Relaxed point defects in SnSi9 (P2/c)

Each is one defect in a periodic cell, named by the atoms that it adds and removes. Nearby atoms may have rearranged, and its site needn't be the most stable one. Unless it was free, the lattice is the bulk crystal's, which may come from another functional.

One Sn vacancy (Si54Sn5, charge -2), loosely relaxed in r2SCAN+rVV10:
59
Lattice="0.0099 5.5435 -8.752 8.7639 5.5435 0.0054 8.7738 -5.5435 -8.7466" pbc="T T T"
Si 14.889 3.517 -16.151
Si 13.228 2.059 -15.262
Si 15.905 4.984 -14.615
Si 11.418 3.395 -14.465
Si 9.56 1.831 -14.239
Si 14.037 6.143 -13.659
Si 7.872 3.194 -12.944
Si 16.582 3.464 -12.852
Si 12.317 -0.681 -12.675
Si 12.271 4.847 -12.738
Si 10.547 0.789 -12.133
Si 6.064 2.034 -11.906
Si 10.662 6.364 -11.828
Si 14.949 2.108 -11.741
Sn 8.755 4.807 -11.066
Si 13.156 3.498 -10.977
Sn 8.796 -0.693 -10.946
Si 4.404 3.503 -10.942
Si 11.409 2.043 -10.226
Si 6.894 0.788 -10.068
Si 6.913 6.32 -10.026
Si 11.451 7.674 -9.971
Si 15.766 0.876 -9.764
Si 5.273 -0.705 -9.206
Si 9.72 3.345 -9.194
Si 14.049 -0.643 -9.149
Si 5.236 4.875 -9.148
Si 9.668 -2.242 -9.034
Si 9.744 9.071 -8.922
Si 12.261 0.695 -8.412
Si 7.827 2.159 -8.392
Si 7.841 7.748 -8.365
Si 12.321 6.199 -8.318
Si 3.506 6.203 -8.216
Si 7.991 -3.529 -7.805
Si 10.683 -0.796 -7.506
Si 10.649 4.729 -7.517
Si 6.099 -2.102 -7.44
Si 6.099 3.467 -7.439
Si 1.695 5.051 -7.146
Sn 8.766 0.622 -6.558
Si 4.391 2.04 -6.565
Si 13.117 2.042 -6.598
Sn 8.788 6.197 -6.551
Si 2.714 3.508 -5.687
Si 11.443 3.481 -5.683
Si 6.846 -0.801 -5.63
Si 6.91 4.739 -5.608
Si 5.231 0.693 -4.784
Si 0.972 2.208 -4.743
Si 9.705 2.183 -4.742
Si 5.296 6.218 -4.722
Si 3.504 -0.655 -3.936
Si 7.829 3.383 -3.926
Si 1.885 0.832 -3.063
Si 6.06 2.083 -3.041
Si 4.382 3.531 -2.135
Sn 8.775 4.931 -2.092
Si 2.703 2.075 -1.216

One Sn vacancy (Si54Sn5, charge -4), loosely relaxed in r2SCAN+rVV10:
59
Lattice="0.0099 5.5435 -8.752 8.7639 5.5435 0.0054 8.7738 -5.5435 -8.7466" pbc="T T T"
Si 14.926 3.558 -16.122
Si 13.187 2.122 -15.215
Si 8.955 1.036 -14.829
Si 15.898 4.958 -14.43
Si 11.241 3.18 -14.271
Si 14.039 6.182 -13.552
Si 7.953 3.09 -12.991
Si 12.276 4.791 -12.773
Si 16.64 3.478 -12.716
Si 12.279 -0.581 -12.625
Si 10.588 1.068 -12.229
Si 6.095 2.106 -11.857
Si 10.678 6.311 -11.855
Si 14.922 2.131 -11.758
Sn 8.738 4.772 -11.108
Sn 8.937 -0.538 -10.935
Si 4.397 3.512 -10.923
Si 13.155 3.526 -10.934
Si 11.457 2.009 -10.153
Si 6.923 0.823 -10.051
Si 6.931 6.309 -10.017
Si 11.449 7.645 -10.021
Si 15.717 0.882 -9.875
Si 5.294 -0.667 -9.184
Si 9.75 3.359 -9.188
Si 14.04 -0.624 -9.123
Si 5.233 4.897 -9.138
Si 9.717 -2.147 -9.047
Si 9.768 8.994 -9.01
Si 7.853 2.178 -8.363
Si 7.841 7.754 -8.359
Si 12.251 0.697 -8.321
Si 12.327 6.235 -8.312
Si 3.521 6.249 -8.211
Si 7.952 -3.452 -8.072
Si 10.663 4.746 -7.512
Si 6.111 -2.063 -7.424
Si 10.738 -0.869 -7.354
Si 6.105 3.488 -7.429
Si 1.705 4.97 -7.293
Sn 8.778 0.597 -6.55
Si 13.161 2.04 -6.556
Si 4.372 2.088 -6.542
Sn 8.804 6.218 -6.533
Si 11.465 3.489 -5.672
Si 2.706 3.584 -5.656
Si 6.872 -0.831 -5.571
Si 6.92 4.756 -5.596
Si 5.252 0.705 -4.794
Si 0.99 2.241 -4.723
Si 9.725 2.169 -4.744
Si 5.293 6.241 -4.738
Si 3.521 -0.639 -3.925
Si 7.845 3.375 -3.933
Si 1.904 0.851 -3.057
Si 6.073 2.085 -3.028
Si 4.397 3.561 -2.15
Sn 8.78 4.937 -2.113
Si 2.717 2.111 -1.216

One Sn vacancy (Si54Sn5, charge +1, atomic moments summing to 0.4 μB), loosely relaxed in r2SCAN+rVV10:
59
Lattice="0.0099 5.5435 -8.752 8.7639 5.5435 0.0054 8.7738 -5.5435 -8.7466" pbc="T T T"
Si 14.899 3.509 -16.236
Si 13.223 2.051 -15.284
Si 11.492 3.454 -14.45
Si 15.73 4.818 -14.465
Si 14.045 6.25 -13.612
Si 9.727 2.184 -13.495
Si 7.794 3.319 -12.801
Si 16.648 3.421 -12.783
Si 12.324 -0.682 -12.692
Si 12.325 4.86 -12.698
Si 10.63 0.728 -11.882
Si 10.686 6.374 -11.871
Si 6.058 2.066 -11.824
Si 14.89 2.115 -11.824
Sn 8.808 4.883 -10.976
Sn 8.757 -0.692 -10.872
Si 4.381 3.523 -10.942
Si 13.169 3.505 -10.944
Si 11.458 2.073 -10.091
Si 6.88 0.8 -10.02
Si 15.698 0.818 -9.969
Si 6.876 6.331 -10.047
Si 11.475 7.633 -10.029
Si 5.253 -0.674 -9.189
Si 14.027 -0.653 -9.202
Si 9.712 3.346 -9.156
Si 5.239 4.857 -9.166
Si 9.717 8.951 -9.099
Si 9.711 -2.262 -9.042
Si 12.285 0.664 -8.354
Si 7.817 2.172 -8.372
Si 7.844 7.704 -8.397
Si 3.52 6.235 -8.285
Si 12.292 6.208 -8.322
Si 7.816 -3.441 -8.209
Si 10.66 -0.805 -7.486
Si 10.646 4.737 -7.507
Si 6.063 -2.078 -7.439
Si 6.078 3.471 -7.445
Si 1.851 4.787 -7.402
Sn 8.77 0.635 -6.562
Si 4.39 2.033 -6.58
Si 13.115 2.053 -6.587
Sn 8.772 6.181 -6.567
Si 2.709 3.475 -5.67
Si 11.444 3.487 -5.686
Si 6.862 -0.78 -5.645
Si 6.897 4.734 -5.636
Si 5.229 0.682 -4.801
Si 0.977 2.168 -4.767
Si 9.712 2.185 -4.767
Si 5.282 6.215 -4.778
Si 3.515 -0.667 -3.956
Si 7.821 3.366 -3.977
Si 1.895 0.808 -3.1
Si 6.064 2.075 -3.08
Si 4.384 3.508 -2.179
Sn 8.775 4.909 -2.184
Si 2.703 2.068 -1.284

One Sn vacancy (Si54Sn5, charge -1, atomic moments summing to 1.2 μB), relaxed in r2SCAN+rVV10:
59
Lattice="0.0099 5.5435 -8.752 8.7639 5.5435 0.0054 8.7738 -5.5435 -8.7466" pbc="T T T"
Si 14.908 3.539 -16.165
Si 13.205 2.071 -15.298
Si 15.857 4.916 -14.484
Si 11.442 3.417 -14.415
Si 9.65 1.985 -13.72
Si 14.062 6.199 -13.596
Si 7.857 3.283 -12.812
Si 16.604 3.433 -12.785
Si 12.303 -0.668 -12.682
Si 12.312 4.855 -12.717
Si 10.623 0.793 -11.913
Si 10.677 6.352 -11.864
Si 6.076 2.064 -11.847
Si 14.891 2.098 -11.813
Sn 8.777 4.868 -10.996
Sn 8.787 -0.681 -10.899
Si 4.395 3.514 -10.941
Si 13.163 3.507 -10.946
Si 11.459 2.058 -10.086
Si 6.885 0.796 -10.03
Si 6.898 6.338 -10.023
Si 11.457 7.641 -10.039
Si 15.68 0.839 -9.948
Si 5.255 -0.683 -9.181
Si 14.035 -0.667 -9.173
Si 9.719 3.359 -9.154
Si 5.235 4.877 -9.167
Si 9.699 -2.243 -9.06
Si 9.728 8.967 -9.083
Si 7.82 2.17 -8.372
Si 7.832 7.742 -8.376
Si 12.29 0.669 -8.336
Si 3.512 6.232 -8.28
Si 12.297 6.223 -8.325
Si 7.881 -3.502 -8.17
Si 6.097 -2.109 -7.457
Si 10.679 -0.829 -7.476
Si 10.653 4.742 -7.499
Si 6.075 3.475 -7.448
Si 1.779 4.871 -7.391
Sn 8.77 0.611 -6.568
Si 13.142 2.036 -6.564
Si 4.372 2.051 -6.561
Sn 8.779 6.203 -6.56
Si 2.678 3.519 -5.684
Si 11.451 3.477 -5.682
Si 6.87 -0.827 -5.642
Si 6.89 4.748 -5.635
Si 5.248 0.671 -4.806
Si 9.709 2.171 -4.764
Si 5.26 6.228 -4.784
Si 0.962 2.199 -4.749
Si 7.821 3.372 -3.981
Si 3.518 -0.664 -3.949
Si 1.886 0.812 -3.098
Si 6.07 2.068 -3.069
Si 4.388 3.518 -2.176
Sn 8.755 4.918 -2.167
Si 2.704 2.075 -1.278

One Sn vacancy (Si54Sn5, charge -3, atomic moments summing to 0.4 μB), loosely relaxed in r2SCAN+rVV10:
59
Lattice="0.0099 5.5435 -8.752 8.7639 5.5435 0.0054 8.7738 -5.5435 -8.7466" pbc="T T T"
Si 14.929 3.545 -16.131
Si 13.22 2.113 -15.202
Si 8.895 0.923 -14.811
Si 15.854 4.911 -14.4
Si 11.364 3.249 -14.199
Si 14.037 6.21 -13.561
Si 7.946 3.113 -12.998
Si 12.289 -0.582 -12.664
Si 16.641 3.45 -12.697
Si 12.315 4.847 -12.71
Si 10.577 1.066 -12.34
Si 6.099 2.12 -11.867
Si 10.668 6.336 -11.837
Si 14.927 2.118 -11.733
Sn 8.731 4.785 -11.111
Sn 8.933 -0.529 -10.954
Si 4.398 3.523 -10.928
Si 13.169 3.523 -10.912
Si 11.427 2.02 -10.209
Si 6.925 0.827 -10.062
Si 6.91 6.326 -10.027
Si 11.459 7.654 -10.009
Si 15.726 0.865 -9.851
Si 5.31 -0.665 -9.18
Si 9.74 3.366 -9.203
Si 14.038 -0.629 -9.118
Si 5.227 4.902 -9.138
Si 9.722 -2.151 -9.038
Si 9.756 9.001 -9.014
Si 7.857 2.175 -8.373
Si 7.845 7.746 -8.363
Si 12.232 0.668 -8.337
Si 12.335 6.227 -8.314
Si 3.521 6.262 -8.201
Si 7.96 -3.446 -8.048
Si 10.667 4.742 -7.521
Si 6.109 -2.061 -7.414
Si 6.11 3.486 -7.437
Si 10.713 -0.89 -7.324
Si 1.718 4.96 -7.285
Si 13.145 2.042 -6.579
Si 4.384 2.079 -6.554
Sn 8.767 0.605 -6.541
Sn 8.811 6.211 -6.542
Si 11.462 3.491 -5.677
Si 2.713 3.559 -5.665
Si 6.859 -0.813 -5.566
Si 6.931 4.75 -5.607
Si 5.235 0.714 -4.789
Si 0.99 2.228 -4.727
Si 9.725 2.177 -4.743
Si 5.322 6.234 -4.732
Si 3.512 -0.637 -3.927
Si 7.841 3.377 -3.939
Si 1.899 0.849 -3.053
Si 6.055 2.104 -3.038
Si 4.38 3.578 -2.149
Sn 8.777 4.933 -2.121
Si 2.717 2.113 -1.217

One Si vacancy (Si53Sn6, charge +2), loosely relaxed in r2SCAN+rVV10:
59
Lattice="0.0099 5.5435 -8.752 8.7639 5.5435 0.0054 8.7738 -5.5435 -8.7466" pbc="T T T"
Si 14.822 3.473 -16.204
Sn 8.763 0.65 -15.312
Si 13.14 2.045 -15.325
Si 11.466 3.5 -14.448
Si 15.636 4.744 -14.404
Si 14.006 6.219 -13.565
Si 9.734 2.206 -13.536
Si 16.593 3.393 -12.762
Si 12.324 -0.678 -12.691
Si 7.884 3.397 -12.69
Si 12.294 4.869 -12.696
Si 10.668 0.836 -11.898
Si 6.069 2.103 -11.886
Si 14.872 2.053 -11.824
Si 10.595 6.168 -11.702
Sn 8.781 -0.602 -10.956
Si 4.348 3.483 -10.975
Si 13.24 3.584 -10.947
Sn 8.822 4.473 -10.448
Si 6.885 0.867 -10.072
Si 11.66 2.048 -10.136
Si 15.67 0.817 -10.005
Si 6.921 6.251 -9.98
Si 11.446 7.584 -10.022
Si 9.715 -2.151 -9.155
Si 14.023 -0.651 -9.203
Si 5.171 4.885 -9.205
Si 5.307 -0.633 -9.143
Si 9.698 8.888 -9.119
Si 7.795 2.409 -8.561
Si 7.835 -3.34 -8.365
Si 7.796 7.717 -8.353
Si 12.299 0.703 -8.298
Si 3.479 6.24 -8.328
Si 12.316 6.21 -8.302
Si 10.643 -0.766 -7.51
Si 6.007 3.524 -7.474
Si 1.87 4.741 -7.49
Si 6.118 -2.044 -7.41
Si 10.674 4.773 -7.42
Sn 8.789 0.799 -6.702
Si 13.179 2.053 -6.555
Sn 8.737 6.165 -6.553
Si 4.396 2.032 -6.532
Si 2.697 3.49 -5.688
Si 6.958 -0.71 -5.637
Si 11.425 3.376 -5.644
Si 6.858 4.726 -5.628
Si 5.252 0.661 -4.794
Si 0.962 2.188 -4.758
Si 5.24 6.234 -4.815
Si 9.674 2.082 -4.67
Si 3.502 -0.663 -3.981
Si 7.799 3.341 -3.977
Si 1.876 0.796 -3.121
Si 6.101 2.021 -3.047
Si 4.403 3.484 -2.185
Sn 8.763 4.89 -2.188
Si 2.679 2.088 -1.317

One Si vacancy (Si53Sn6, charge -2), loosely relaxed in r2SCAN+rVV10:
59
Lattice="0.0099 5.5435 -8.752 8.7639 5.5435 0.0054 8.7738 -5.5435 -8.7466" pbc="T T T"
Si 14.857 3.469 -16.178
Si 13.144 2.05 -15.296
Sn 8.786 0.663 -15.236
Si 11.463 3.511 -14.393
Si 15.647 4.743 -14.36
Si 14.007 6.219 -13.525
Si 9.753 2.203 -13.414
Si 16.614 3.368 -12.725
Si 12.301 -0.625 -12.639
Si 7.91 3.438 -12.566
Si 12.293 4.882 -12.627
Si 6.081 2.101 -11.841
Si 14.868 2.077 -11.794
Si 10.554 6.23 -11.76
Si 10.732 0.936 -11.681
Si 4.339 3.526 -11.013
Sn 8.796 -0.579 -10.937
Si 13.183 3.491 -10.884
Sn 8.858 4.588 -10.315
Si 11.461 7.604 -10.075
Si 6.865 0.832 -10.014
Si 15.688 0.799 -9.994
Si 6.904 6.296 -9.998
Si 11.439 2.276 -9.815
Si 5.283 -0.656 -9.158
Si 14.051 -0.691 -9.168
Si 5.181 4.895 -9.212
Si 9.725 -2.152 -9.134
Si 9.709 8.895 -9.126
Si 7.816 2.405 -8.599
Si 7.847 -3.358 -8.332
Si 12.344 0.671 -8.344
Si 3.487 6.235 -8.32
Si 12.271 6.19 -8.34
Si 7.808 7.694 -8.341
Si 10.592 4.534 -7.994
Si 10.667 -0.765 -7.484
Si 6.013 3.458 -7.508
Si 1.868 4.745 -7.468
Si 6.109 -2.056 -7.395
Sn 8.75 0.786 -6.734
Sn 8.862 6.071 -6.655
Si 4.35 2.029 -6.572
Si 13.174 2.012 -6.56
Si 11.374 3.438 -5.867
Si 2.695 3.492 -5.65
Si 6.877 4.728 -5.694
Si 6.98 -0.75 -5.6
Si 5.249 0.662 -4.834
Si 9.708 2.117 -4.766
Si 0.936 2.154 -4.814
Si 5.267 6.217 -4.8
Si 3.476 -0.686 -4.084
Si 7.81 3.343 -4.03
Si 1.889 0.802 -3.154
Si 6.093 2.024 -3.075
Si 4.414 3.495 -2.185
Sn 8.775 4.883 -2.213
Si 2.686 2.078 -1.32

One Si vacancy (Si53Sn6, charge -4), loosely relaxed in r2SCAN+rVV10:
59
Lattice="0.0099 5.5435 -8.752 8.7639 5.5435 0.0054 8.7738 -5.5435 -8.7466" pbc="T T T"
Si 14.852 3.476 -16.2
Sn 8.792 0.658 -15.264
Si 13.147 2.046 -15.297
Si 11.459 3.504 -14.404
Si 15.65 4.742 -14.371
Si 14.013 6.226 -13.532
Si 9.724 2.206 -13.437
Si 12.275 -0.638 -12.683
Si 16.611 3.366 -12.724
Si 12.279 4.9 -12.651
Si 7.866 3.453 -12.596
Si 6.092 2.088 -11.81
Si 14.837 2.097 -11.803
Si 10.539 6.275 -11.827
Si 10.74 0.908 -11.744
Sn 8.78 -0.556 -10.936
Si 4.354 3.503 -10.941
Si 13.135 3.504 -10.894
Sn 8.969 4.562 -10.441
Si 11.45 7.56 -10.057
Si 15.664 0.813 -10.005
Si 6.965 6.259 -10.049
Si 6.894 0.89 -9.938
Si 11.309 2.324 -9.887
Si 5.268 -0.638 -9.173
Si 13.997 -0.643 -9.161
Si 5.252 4.873 -9.186
Si 9.729 -2.136 -9.136
Si 9.705 8.879 -9.131
Si 7.962 2.446 -8.516
Si 12.274 0.752 -8.366
Si 7.803 7.668 -8.36
Si 7.84 -3.348 -8.348
Si 12.203 6.11 -8.301
Si 3.523 6.216 -8.33
Si 10.546 4.4 -7.91
Si 10.659 -0.747 -7.473
Si 6.064 3.42 -7.481
Si 1.882 4.729 -7.482
Si 6.093 -2.048 -7.416
Sn 8.725 0.751 -6.676
Sn 8.879 6.05 -6.656
Si 4.354 2.001 -6.594
Si 13.153 2.042 -6.549
Si 11.422 3.529 -5.798
Si 2.709 3.461 -5.673
Si 6.885 4.726 -5.681
Si 6.955 -0.789 -5.596
Si 5.25 0.663 -4.814
Si 0.934 2.147 -4.815
Si 9.755 2.162 -4.78
Si 5.262 6.208 -4.803
Si 3.509 -0.696 -3.985
Si 7.826 3.345 -4.025
Si 1.896 0.808 -3.134
Si 6.098 2.033 -3.058
Si 4.407 3.52 -2.197
Sn 8.769 4.892 -2.201
Si 2.694 2.087 -1.311

One Si vacancy (Si53Sn6, charge -1, atomic moments summing to 0.4 μB), loosely relaxed in r2SCAN+rVV10:
59
Lattice="0.0099 5.5435 -8.752 8.7639 5.5435 0.0054 8.7738 -5.5435 -8.7466" pbc="T T T"
Si 14.849 3.465 -16.186
Sn 8.772 0.659 -15.251
Si 13.141 2.049 -15.302
Si 11.457 3.513 -14.413
Si 15.643 4.731 -14.367
Si 14.003 6.203 -13.527
Si 9.741 2.21 -13.449
Si 7.87 3.431 -12.66
Si 16.628 3.357 -12.747
Si 12.298 -0.611 -12.641
Si 12.288 4.864 -12.639
Si 6.066 2.102 -11.865
Si 14.881 2.072 -11.801
Si 10.72 0.965 -11.705
Si 10.561 6.181 -11.709
Sn 8.812 -0.58 -10.962
Si 4.333 3.506 -10.989
Si 13.22 3.524 -10.894
Sn 8.75 4.53 -10.419
Si 15.691 0.803 -9.996
Si 6.892 0.854 -10.05
Si 6.877 6.293 -9.993
Si 11.454 7.579 -10.039
Si 11.475 2.321 -9.821
Si 14.046 -0.671 -9.172
Si 5.315 -0.632 -9.163
Si 5.153 4.897 -9.203
Si 9.723 -2.137 -9.141
Si 9.702 8.885 -9.121
Si 7.795 2.447 -8.615
Si 7.85 -3.35 -8.34
Si 12.344 0.701 -8.324
Si 3.466 6.241 -8.317
Si 12.289 6.169 -8.314
Si 7.809 7.68 -8.341
Si 10.68 4.456 -7.88
Si 10.67 -0.749 -7.498
Si 5.997 3.481 -7.5
Si 1.855 4.741 -7.468
Si 6.113 -2.049 -7.412
Sn 8.778 0.822 -6.742
Sn 8.876 6.03 -6.675
Si 4.353 2.029 -6.563
Si 13.193 2.018 -6.538
Si 11.412 3.406 -5.759
Si 2.692 3.502 -5.652
Si 6.886 4.719 -5.684
Si 6.963 -0.709 -5.65
Si 5.245 0.673 -4.822
Si 0.953 2.13 -4.828
Si 5.272 6.221 -4.805
Si 9.696 2.089 -4.715
Si 3.493 -0.682 -4.035
Si 7.806 3.342 -4.006
Si 1.89 0.802 -3.142
Si 6.081 2.034 -3.066
Si 4.403 3.509 -2.18
Sn 8.779 4.883 -2.201
Si 2.679 2.09 -1.315

One Si vacancy (Si53Sn6, charge -3, atomic moments summing to 0.4 μB), loosely relaxed in r2SCAN+rVV10:
59
Lattice="0.0099 5.5435 -8.752 8.7639 5.5435 0.0054 8.7738 -5.5435 -8.7466" pbc="T T T"
Si 14.856 3.471 -16.186
Si 13.145 2.048 -15.296
Sn 8.791 0.663 -15.246
Si 11.459 3.507 -14.397
Si 15.65 4.742 -14.364
Si 14.01 6.222 -13.527
Si 9.738 2.204 -13.419
Si 12.286 -0.634 -12.658
Si 16.613 3.365 -12.724
Si 7.886 3.446 -12.581
Si 12.285 4.891 -12.638
Si 6.087 2.092 -11.824
Si 14.852 2.086 -11.798
Si 10.548 6.261 -11.801
Si 10.734 0.919 -11.708
Si 4.351 3.519 -10.979
Sn 8.788 -0.573 -10.936
Si 13.158 3.497 -10.889
Sn 8.922 4.585 -10.39
Si 11.458 7.587 -10.071
Si 15.673 0.805 -9.998
Si 6.878 0.854 -9.976
Si 6.939 6.279 -10.025
Si 11.377 2.297 -9.846
Si 14.025 -0.672 -9.163
Si 5.273 -0.649 -9.164
Si 5.219 4.888 -9.199
Si 9.729 -2.147 -9.135
Si 9.708 8.887 -9.13
Si 7.881 2.419 -8.557
Si 12.312 0.707 -8.354
Si 7.844 -3.354 -8.338
Si 3.505 6.226 -8.324
Si 12.236 6.156 -8.324
Si 7.807 7.681 -8.349
Si 10.573 4.472 -7.955
Si 10.663 -0.759 -7.478
Si 6.036 3.441 -7.493
Si 1.873 4.739 -7.476
Si 6.099 -2.054 -7.405
Sn 8.735 0.767 -6.705
Sn 8.873 6.06 -6.656
Si 4.35 2.017 -6.583
Si 13.161 2.025 -6.553
Si 11.396 3.485 -5.834
Si 2.7 3.479 -5.662
Si 6.88 4.731 -5.688
Si 6.967 -0.771 -5.598
Si 5.25 0.664 -4.825
Si 9.731 2.142 -4.777
Si 0.935 2.15 -4.815
Si 5.261 6.212 -4.799
Si 3.493 -0.691 -4.038
Si 7.817 3.347 -4.029
Si 1.891 0.803 -3.146
Si 6.097 2.029 -3.067
Si 4.411 3.505 -2.191
Sn 8.77 4.888 -2.207
Si 2.69 2.079 -1.317

One interstitial Sn atom (Si54Sn7, charge +2), relaxed in r2SCAN+rVV10:
61
Lattice="0.0099 5.5435 -8.752 8.7639 5.5435 0.0054 8.7738 -5.5435 -8.7466" pbc="T T T"
Si 14.894 3.45 -16.186
Sn 8.809 0.642 -15.289
Si 13.215 2.033 -15.269
Si 11.516 3.47 -14.409
Si 15.722 4.703 -14.383
Si 14.063 6.16 -13.614
Si 9.778 2.173 -13.493
Si 7.856 3.351 -12.762
Si 12.348 -0.691 -12.704
Si 16.636 3.371 -12.705
Si 12.355 4.853 -12.689
Si 10.715 0.765 -11.888
Si 10.847 6.456 -11.888
Si 6.089 2.014 -11.84
Si 14.919 2.058 -11.808
Sn 8.871 5.102 -11.096
Si 13.234 3.489 -10.955
Sn 8.835 -0.641 -10.922
Si 4.396 3.526 -10.927
Si 11.664 1.937 -10.128
Si 7.045 3.499 -10.051
Si 6.898 0.722 -9.986
Si 15.697 0.799 -9.99
Si 6.898 6.401 -10.002
Si 11.51 7.624 -9.98
Si 5.249 -0.718 -9.169
Si 14.088 -0.701 -9.16
Si 9.748 -2.189 -9.116
Sn 9.823 3.34 -9.098
Si 5.23 4.92 -9.125
Si 9.752 8.924 -9.112
Si 7.864 -3.376 -8.35
Si 12.369 0.629 -8.312
Si 12.369 6.238 -8.285
Si 3.497 6.278 -8.273
Si 7.88 7.716 -8.33
Si 7.741 2.027 -8.202
Si 6.115 -2.089 -7.45
Si 10.723 -0.834 -7.487
Si 1.923 4.74 -7.46
Si 6.062 3.488 -7.36
Si 10.758 4.868 -7.325
Si 13.19 2.025 -6.569
Si 4.401 2.038 -6.518
Sn 8.801 6.22 -6.492
Sn 8.871 0.544 -6.434
Si 2.728 3.472 -5.663
Si 6.88 -0.826 -5.631
Si 11.546 3.485 -5.646
Si 6.946 4.747 -5.593
Si 5.287 0.679 -4.781
Si 5.296 6.208 -4.778
Si 0.992 2.212 -4.719
Si 9.779 2.229 -4.749
Si 7.868 3.365 -3.951
Si 3.558 -0.648 -3.928
Si 1.924 0.817 -3.091
Si 6.087 2.097 -3.068
Si 4.408 3.526 -2.172
Sn 8.812 4.917 -2.166
Si 2.726 2.088 -1.296

One interstitial Sn atom (Si54Sn7, charge +4), relaxed in r2SCAN+rVV10:
61
Lattice="0.0099 5.5435 -8.752 8.7639 5.5435 0.0054 8.7738 -5.5435 -8.7466" pbc="T T T"
Si 14.818 3.465 -16.18
Sn 8.753 0.609 -15.36
Si 13.161 2.011 -15.302
Si 11.482 3.441 -14.419
Si 15.651 4.731 -14.392
Si 9.696 2.176 -13.585
Si 14.016 6.154 -13.516
Si 12.32 -0.762 -12.743
Si 7.844 3.332 -12.721
Si 16.534 3.337 -12.733
Si 12.269 4.85 -12.692
Si 10.536 0.579 -12.127
Si 14.839 1.983 -11.835
Si 6.051 2.098 -11.848
Si 10.693 6.351 -11.84
Si 13.117 3.411 -10.997
Sn 8.721 -0.72 -10.926
Si 4.425 3.519 -10.865
Sn 8.761 4.989 -10.947
Si 11.387 1.778 -10.334
Si 6.821 0.755 -10.084
Si 15.669 0.784 -10.014
Si 6.873 6.352 -9.965
Si 11.469 7.635 -10.036
Si 9.435 2.977 -9.621
Si 5.26 -0.744 -9.171
Si 14.06 -0.696 -9.197
Si 9.737 -2.199 -9.119
Si 5.261 4.886 -9.128
Si 9.738 8.924 -9.117
Si 7.84 -3.383 -8.396
Si 12.27 0.575 -8.388
Si 7.711 2.069 -8.373
Si 7.818 7.798 -8.391
Si 3.628 0.805 -8.262
Sn 11.701 3.513 -8.349
Si 3.53 6.219 -8.307
Si 10.654 -0.837 -7.465
Si 1.906 4.749 -7.49
Si 6.15 -2.08 -7.414
Si 6.119 3.512 -7.433
Si 10.824 5.331 -6.788
Sn 8.811 0.63 -6.552
Si 13.186 2.032 -6.541
Si 4.484 2.094 -6.482
Sn 8.565 6.298 -6.488
Si 2.698 3.444 -5.719
Si 6.919 -0.785 -5.6
Si 6.875 4.692 -5.575
Si 11.52 3.484 -5.452
Si 5.304 0.681 -4.752
Si 5.221 6.175 -4.814
Si 0.962 2.228 -4.711
Si 9.708 2.184 -4.729
Si 7.84 3.359 -3.929
Si 3.591 -0.596 -3.812
Si 1.892 0.835 -3.075
Si 6.102 2.076 -3.029
Si 4.384 3.489 -2.185
Sn 8.799 4.916 -2.177
Si 2.716 2.076 -1.274

One interstitial Sn atom (Si54Sn7, charge -2), loosely relaxed in r2SCAN+rVV10:
61
Lattice="0.0099 5.5435 -8.752 8.7639 5.5435 0.0054 8.7738 -5.5435 -8.7466" pbc="T T T"
Si 14.839 3.477 -16.161
Sn 8.781 0.582 -15.32
Si 13.189 1.995 -15.293
Si 11.497 3.445 -14.436
Si 15.782 4.55 -14.245
Si 9.724 2.154 -13.56
Si 14.183 5.936 -13.161
Si 7.83 3.325 -12.799
Si 12.282 -0.708 -12.697
Si 16.717 3.203 -12.617
Si 12.259 4.787 -12.639
Si 10.647 0.791 -11.916
Si 14.848 2.011 -11.794
Si 10.67 6.321 -11.83
Si 6.155 2.065 -11.739
Sn 8.747 4.874 -10.957
Sn 8.815 -0.666 -10.897
Si 4.423 3.474 -10.901
Si 13.151 3.454 -10.93
Si 11.43 2.05 -10.083
Si 15.637 0.748 -9.993
Si 6.959 0.824 -9.971
Si 6.884 6.344 -10.025
Si 11.479 7.595 -10.036
Si 13.994 -0.743 -9.202
Si 5.26 -0.64 -9.245
Si 5.283 4.847 -9.156
Si 9.778 -2.238 -9.125
Si 9.723 3.378 -9.12
Si 9.715 8.879 -9.141
Si 7.831 -3.379 -8.383
Si 12.199 0.601 -8.429
Si 7.784 7.737 -8.379
Si 7.866 2.168 -8.311
Si 3.556 6.181 -8.307
Si 12.301 6.207 -8.309
Si 6.056 -1.996 -7.515
Si 10.642 -0.853 -7.467
Si 1.917 4.684 -7.495
Si 10.617 4.782 -7.489
Si 12.428 2.968 -7.444
Si 6.102 3.451 -7.425
Sn 14.209 1.058 -6.802
Si 4.412 2 -6.564
Sn 8.724 6.22 -6.58
Sn 8.781 0.607 -6.516
Si 6.862 -0.85 -5.656
Si 2.718 3.431 -5.681
Si 11.315 3.594 -5.565
Si 6.897 4.717 -5.618
Si 5.262 0.625 -4.822
Si 5.248 6.172 -4.779
Si 1.042 2.08 -4.725
Si 9.699 2.149 -4.709
Si 7.803 3.32 -3.973
Si 3.571 -0.699 -3.877
Si 1.944 0.741 -3.05
Si 6.067 2.015 -3.106
Si 4.415 3.44 -2.236
Sn 8.758 4.885 -2.188
Si 2.748 2.045 -1.286
